Relaxed surfaces of Al2Rb3H3F6 (P63/m)

Miller indices refer to the conventional cell with roughly a = 9.2 Å, c = 7.8 Å. A slab's termination, or an adsorbate's site, needn't be the most stable one. Unless it was free, the lattice is the bulk crystal's, which may come from another functional.

A (10-11) slab (8 Al, 24 F, 12 H and 12 Rb atoms), relaxed in r2SCAN+rVV10:
56
Lattice="9.5271 0 0 4.7636 11.2927 0 0 0 27.4093" pbc="T T F"
F 13.344 10.939 8.028
Rb 7.529 2.088 8.729
F 5.588 4.164 8.873
F 6.165 9.85 8.862
Rb 5.752 7.059 9.208
Al 4.633 10.464 9.472
H 0.536 0.846 9.674
F 3.229 3.185 9.75
F 3.902 8.907 9.78
Rb 3.186 0.495 10.004
Al 4.756 3.762 10.364
H 8.152 0.004 10.505
F 5.47 2.155 10.57
H 4.097 5.404 10.58
F 8.811 2.416 11.154
H 5.378 10.466 11.16
H 6.068 4.585 11.293
Al 9.486 0.793 11.369
Rb 10.944 4.15 11.787
F 1.501 1.352 12.03
F 5.586 6.951 12.005
H 4.159 3.733 12.08
Al 4.781 5.397 12.235
Rb 13.138 8.876 12.588
F 8.708 0.467 12.912
F 3.273 6.052 12.861
Rb 6.943 2.682 13.147
F 8.796 4.735 13.612
F 5.494 5.03 13.798
Rb 7.347 7.083 14.262
F 11.017 3.714 14.548
F 5.583 9.299 14.498
Rb 1.152 0.889 14.821
Al 9.509 4.368 15.174
H 10.132 6.032 15.33
F 8.704 2.814 15.404
F 12.79 8.413 15.379
Rb 3.347 5.615 15.622
Al 4.805 8.972 16.04
H 8.222 5.181 16.116
H 13.676 10.592 16.249
F 5.48 7.349 16.255
H 10.194 4.362 16.829
F 8.82 7.61 16.839
H 6.139 9.761 16.904
Al 9.535 6.004 17.045
Rb 11.105 9.27 17.405
F 0.861 0.859 17.629
F 11.062 6.581 17.659
H 4.228 8.92 17.735
Al 4.894 10.594 17.937
Rb 8.539 2.706 18.201
F 8.702 5.602 18.537
F 12.889 11.208 18.547
Rb 6.762 7.678 18.68
F 5.71 10.119 19.381

A (10-11) slab (8 Al, 24 F, 12 H and 12 Rb atoms), relaxed in r2SCAN+rVV10:
56
Lattice="9.5271 0 0 4.7636 11.2927 0 0 0 26.8318" pbc="T T F"
H 4.804 5.578 7.364
F 4.261 8.287 7.819
H 10.761 11.027 8.029
Al 4.82 6.79 8.378
Rb 6.373 10.068 8.697
F 6.322 7.155 9.073
Al 4.964 0.133 9.234
F 5.554 1.831 9.234
H 9.025 9.847 9.286
F 3.31 0.81 9.369
Rb 3.62 3.562 9.543
F 3.797 6.437 9.703
Rb 11.757 8.933 9.784
F 13.699 10.801 10.394
F 10.403 11.171 10.854
Rb 7.417 1.962 11.18
F 6.325 9.724 11.413
F 5.535 4.181 11.477
Rb 5.995 6.956 11.875
Al 4.798 10.392 11.98
F 3.967 8.844 12.127
H 0.681 0.755 12.174
F 3.216 3.223 12.28
Rb 3.397 0.408 12.413
H 13.032 11.197 12.899
Al 4.73 3.78 12.989
F 5.444 2.193 13.195
H 4.085 5.436 13.179
F 8.847 2.308 13.637
H 5.442 10.358 13.653
Al 9.561 0.72 13.843
H 6.023 4.596 13.932
Rb 10.893 4.093 14.419
F 1.548 1.277 14.552
H 4.083 3.746 14.658
F 5.56 6.949 14.705
Al 4.73 5.402 14.852
Rb 13.059 8.837 14.956
F 8.756 0.32 15.355
F 3.202 6.07 15.419
Rb 6.873 2.539 15.652
F 8.651 4.622 15.977
F 5.355 4.993 16.438
Rb 7.298 6.861 17.048
F 5.73 9.357 17.129
Rb 1.144 0.939 17.289
F 10.98 3.69 17.463
H 10.029 5.946 17.546
F 8.737 2.67 17.597
Al 9.327 4.368 17.598
F 12.732 8.638 17.758
Rb 3.154 5.726 18.134
Al 4.707 9.003 18.454
H 8.293 4.767 18.803
F 5.266 7.506 19.013
H 4.723 10.216 19.468
